Relaxed surfaces of Zr2InN (P63/mmc)

Miller indices refer to the conventional cell with roughly a = 3.3 Å, c = 14.9 Å. A slab's termination, or an adsorbate's site, needn't be the most stable one. Unless it was free, the lattice is the bulk crystal's, which may come from another functional.

A (10-10) slab with H added as an adsorbate (HIn12N12Zr24), relaxed in RPBE with the first 32 atoms held:
49
Lattice="6.6354 0 0 0 15.0991 0 0 0 24.5774" pbc="T T F"
In 1.659 3.775 6.299
In 4.977 3.775 6.299
Zr 0 1.314 7.403
Zr 3.318 1.314 7.403
Zr 0 6.235 7.403
Zr 3.318 6.235 7.403
N 1.659 0.017 8.104
N 4.977 0.017 8.104
N 1.659 7.533 8.104
N 4.977 7.533 8.104
Zr 0 8.686 9.121
Zr 3.318 8.686 9.121
Zr 0 13.962 9.121
Zr 3.318 13.962 9.121
In 0 3.775 9.265
In 3.318 3.775 9.265
In 1.659 11.324 9.835
In 4.977 11.324 9.835
Zr 1.659 1.298 10.117
Zr 4.977 1.298 10.117
Zr 1.659 6.252 10.117
Zr 4.977 6.252 10.117
N 0 0 11.039
N 3.318 0 11.039
N 0 7.55 11.039
N 3.318 7.55 11.039
Zr 1.659 8.847 11.96
Zr 4.977 8.847 11.96
Zr 1.659 13.801 11.96
Zr 4.977 13.801 11.96
In 1.659 3.775 12.242
In 4.977 3.775 12.242
In 3.318 11.316 12.806
In 6.635 11.316 12.806
Zr 0.002 1.145 12.955
Zr 3.316 1.145 12.955
Zr 3.322 6.409 12.953
Zr 6.631 6.409 12.953
N 1.659 7.521 13.93
N 4.977 0.01 13.965
N 4.977 7.563 13.957
N 1.659 15.094 13.968
Zr 0.028 8.839 14.694
Zr 3.29 8.839 14.694
Zr 3.344 13.806 14.668
Zr 6.609 13.806 14.668
In 1.659 11.5 15.73
In 4.977 11.314 15.79
H 1.659 9.316 15.969

A (10-10) slab with O added as an adsorbate (In12N12OZr24), relaxed in RPBE with the first 32 atoms held:
49
Lattice="6.6354 0 0 0 15.0991 0 0 0 24.5774" pbc="T T F"
In 1.659 3.775 6.299
In 4.977 3.775 6.299
Zr 0 1.314 7.403
Zr 3.318 1.314 7.403
Zr 0 6.235 7.403
Zr 3.318 6.235 7.403
N 1.659 0.017 8.104
N 4.977 0.017 8.104
N 1.659 7.533 8.104
N 4.977 7.533 8.104
Zr 0 8.686 9.121
Zr 3.318 8.686 9.121
Zr 0 13.962 9.121
Zr 3.318 13.962 9.121
In 0 3.775 9.265
In 3.318 3.775 9.265
In 1.659 11.324 9.835
In 4.977 11.324 9.835
Zr 1.659 1.298 10.117
Zr 4.977 1.298 10.117
Zr 1.659 6.252 10.117
Zr 4.977 6.252 10.117
N 0 0 11.039
N 3.318 0 11.039
N 0 7.55 11.039
N 3.318 7.55 11.039
Zr 1.659 8.847 11.96
Zr 4.977 8.847 11.96
Zr 1.659 13.801 11.96
Zr 4.977 13.801 11.96
In 1.659 3.775 12.242
In 4.977 3.775 12.242
In 3.33 11.313 12.842
In 6.623 11.313 12.843
Zr 3.321 1.155 12.95
Zr 6.632 1.155 12.95
Zr 0.014 6.42 12.946
Zr 3.304 6.42 12.946
N 4.977 7.53 13.888
N 1.659 0.016 13.963
N 4.977 0.014 13.964
N 1.659 7.59 13.97
Zr 0.024 13.821 14.658
Zr 3.294 13.821 14.658
Zr 3.389 8.87 14.755
Zr 6.564 8.87 14.755
In 1.659 11.362 15.754
In 4.977 11.608 15.944
O 4.977 9.358 16.06
